Relaxed surfaces of Sc2Mg3Sn3 (P63/mcm)

Miller indices refer to the conventional cell with roughly a = 8.2 Å, c = 6.4 Å. A slab's termination, or an adsorbate's site, needn't be the most stable one. Unless it was free, the lattice is the bulk crystal's, which may come from another functional.

A (10-12) slab with OH added as an adsorbate (HMg18OSc12Sn18), relaxed in r2SCAN with the first 26 atoms held:
50
Lattice="8.275 0 0 0 15.7381 0 0 0 23.0632" pbc="T T F"
Sn 6.658 4.725 6.278
Sn 5.755 12.594 6.278
Sc 0.014 7.053 6.918
Sc 4.123 14.922 6.918
Sn 3.187 1.953 7.109
Sn 0.95 9.822 7.109
Mg 0.906 3.686 7.179
Mg 3.231 11.555 7.179
Mg 6.235 2.213 7.698
Mg 6.178 10.082 7.698
Sc 4.158 4.665 7.802
Sc 8.255 12.534 7.802
Sn 5.72 7.278 8.327
Sn 6.692 15.147 8.327
Mg 1.028 0.668 8.514
Mg 3.11 8.537 8.514
Sn 1.705 5.928 9.004
Sn 2.432 13.797 9.004
Mg 7.261 5.035 9.478
Mg 5.152 12.904 9.478
Sc 4.202 0.515 9.817
Sc 8.211 8.384 9.817
Mg 2.14 3.357 10.282
Sn 5.104 3.357 10.282
Mg 1.997 11.226 10.282
Sn 7.309 11.226 10.282
Sc 4.199 6.209 10.72
Sc 8.21 14.043 10.827
Mg 7.197 1.616 11.012
Mg 5.166 9.512 11.061
Sn 1.65 0.777 11.317
Sn 2.437 8.654 11.56
Mg 3.212 13.887 12.044
Mg 1.024 6.078 12.055
Sn 6.67 7.286 12.286
Sn 5.841 15.204 12.371
Sc 0.041 9.971 12.756
Mg 6.086 4.381 12.876
Mg 6.176 12.329 12.874
Sc 3.827 1.706 13.101
Mg 0.714 3.122 13.178
Sn 3.133 4.663 13.398
Mg 3.293 10.882 13.359
Sn 1.01 12.664 13.463
Sc 4.067 7.44 13.634
Sc 0.736 15.621 13.84
Sn 6.634 1.721 14.283
Sn 5.817 9.719 14.273
O 2.543 0.703 14.49
H 2.906 0.542 15.369

A (10-12) slab with N2 added as an adsorbate (Mg18N2Sc12Sn18), relaxed in r2SCAN with the first 26 atoms held:
50
Lattice="8.275 0 0 0 15.7381 0 0 0 23.0632" pbc="T T F"
Sn 6.658 4.725 6.278
Sn 5.755 12.594 6.278
Sc 0.014 7.053 6.918
Sc 4.123 14.922 6.918
Sn 3.187 1.953 7.109
Sn 0.95 9.822 7.109
Mg 0.906 3.686 7.179
Mg 3.231 11.555 7.179
Mg 6.235 2.213 7.698
Mg 6.178 10.082 7.698
Sc 4.158 4.665 7.802
Sc 8.255 12.534 7.802
Sn 5.72 7.278 8.327
Sn 6.692 15.147 8.327
Mg 1.028 0.668 8.514
Mg 3.11 8.537 8.514
Sn 1.705 5.928 9.004
Sn 2.432 13.797 9.004
Mg 7.261 5.035 9.478
Mg 5.152 12.904 9.478
Sc 4.202 0.515 9.817
Sc 8.211 8.384 9.817
Mg 2.14 3.357 10.282
Sn 5.104 3.357 10.282
Mg 1.997 11.226 10.282
Sn 7.309 11.226 10.282
Sc 8.196 14.061 10.725
Sc 4.152 6.172 10.842
Mg 7.208 1.61 11.057
Mg 5.112 9.644 11.156
Sn 2.466 8.581 11.259
Sn 1.67 0.782 11.527
Mg 3.105 13.942 12.073
Sn 6.495 7.353 12.31
Sn 5.723 15.135 12.314
Sc 4.055 2.057 12.751
Mg 6.341 12.214 12.913
Mg 6.132 4.479 12.962
Mg 0.767 6.392 13.235
Sc 0.335 9.535 13.245
Sn 3.069 4.7 13.34
Sn 0.993 12.584 13.337
Mg 0.793 2.994 13.367
Mg 3.151 10.728 13.643
Sc 0.076 15.323 13.632
Sc 3.442 7.732 13.936
Sn 6.561 1.831 14.284
N 1.378 8.013 14.276
Sn 5.79 9.596 14.284
N 2.042 9.173 14.419

A (10-12) slab with N2 added as an adsorbate (Mg18N2Sc12Sn18), relaxed in r2SCAN with the first 26 atoms held:
50
Lattice="8.275 0 0 0 15.7381 0 0 0 23.0632" pbc="T T F"
Sn 6.658 4.725 6.278
Sn 5.755 12.594 6.278
Sc 0.014 7.053 6.918
Sc 4.123 14.922 6.918
Sn 3.187 1.953 7.109
Sn 0.95 9.822 7.109
Mg 0.906 3.686 7.179
Mg 3.231 11.555 7.179
Mg 6.235 2.213 7.698
Mg 6.178 10.082 7.698
Sc 4.158 4.665 7.802
Sc 8.255 12.534 7.802
Sn 5.72 7.278 8.327
Sn 6.692 15.147 8.327
Mg 1.028 0.668 8.514
Mg 3.11 8.537 8.514
Sn 1.705 5.928 9.004
Sn 2.432 13.797 9.004
Mg 7.261 5.035 9.478
Mg 5.152 12.904 9.478
Sc 4.202 0.515 9.817
Sc 8.211 8.384 9.817
Mg 2.14 3.357 10.282
Sn 5.104 3.357 10.282
Mg 1.997 11.226 10.282
Sn 7.309 11.226 10.282
Sc 8.208 14.058 10.723
Sc 4.199 6.198 10.839
Mg 5.202 9.49 11.02
Mg 7.238 1.634 11.059
Sn 2.479 8.612 11.331
Sn 1.692 0.774 11.541
Mg 0.928 6.038 12.067
Mg 3.116 13.946 12.064
Sn 5.746 15.137 12.275
Sn 6.593 7.331 12.385
Sc 4.095 2.057 12.748
Mg 6.213 4.458 12.887
Mg 6.316 12.239 12.871
Sc 0.286 9.64 13.018
Mg 3.386 10.943 13.197
Mg 0.833 2.992 13.36
Sn 3.11 4.73 13.407
Sn 1.021 12.546 13.411
Sc 0.076 15.319 13.633
Sc 3.475 7.683 13.874
Sn 6.593 1.85 14.276
Sn 5.791 9.613 14.264
N 1.44 8.688 14.571
N 2.047 8.148 15.42

A (10-12) slab with N2 added as an adsorbate (Mg18N2Sc12Sn18), relaxed in r2SCAN with the first 26 atoms held:
50
Lattice="8.275 0 0 0 15.7381 0 0 0 23.0632" pbc="T T F"
Sn 6.658 4.725 6.278
Sn 5.755 12.594 6.278
Sc 0.014 7.053 6.918
Sc 4.123 14.922 6.918
Sn 3.187 1.953 7.109
Sn 0.95 9.822 7.109
Mg 0.906 3.686 7.179
Mg 3.231 11.555 7.179
Mg 6.235 2.213 7.698
Mg 6.178 10.082 7.698
Sc 4.158 4.665 7.802
Sc 8.255 12.534 7.802
Sn 5.72 7.278 8.327
Sn 6.692 15.147 8.327
Mg 1.028 0.668 8.514
Mg 3.11 8.537 8.514
Sn 1.705 5.928 9.004
Sn 2.432 13.797 9.004
Mg 7.261 5.035 9.478
Mg 5.152 12.904 9.478
Sc 4.202 0.515 9.817
Sc 8.211 8.384 9.817
Mg 2.14 3.357 10.282
Sn 5.104 3.357 10.282
Mg 1.997 11.226 10.282
Sn 7.309 11.226 10.282
Sc 8.215 14.063 10.745
Sc 4.196 6.207 10.751
Mg 5.147 9.527 11.024
Mg 7.254 1.663 11.081
Sn 2.433 8.649 11.547
Sn 1.702 0.782 11.558
Mg 0.99 6.053 12.06
Mg 3.117 13.914 12.055
Sn 5.726 15.159 12.234
Sn 6.653 7.349 12.288
Sc 0.033 9.932 12.749
Sc 4.154 2.033 12.76
Mg 6.191 12.346 12.85
Mg 6.238 4.507 12.864
Mg 3.269 10.9 13.335
Mg 0.89 3.018 13.374
Sn 3.174 4.734 13.398
Sn 0.969 12.629 13.469
Sc 0.016 15.396 13.643
Sc 4.018 7.519 13.709
Sn 6.65 1.982 14.286
Sn 5.8 9.782 14.26
N 2.768 7.674 15.64
N 2.228 7.746 16.6
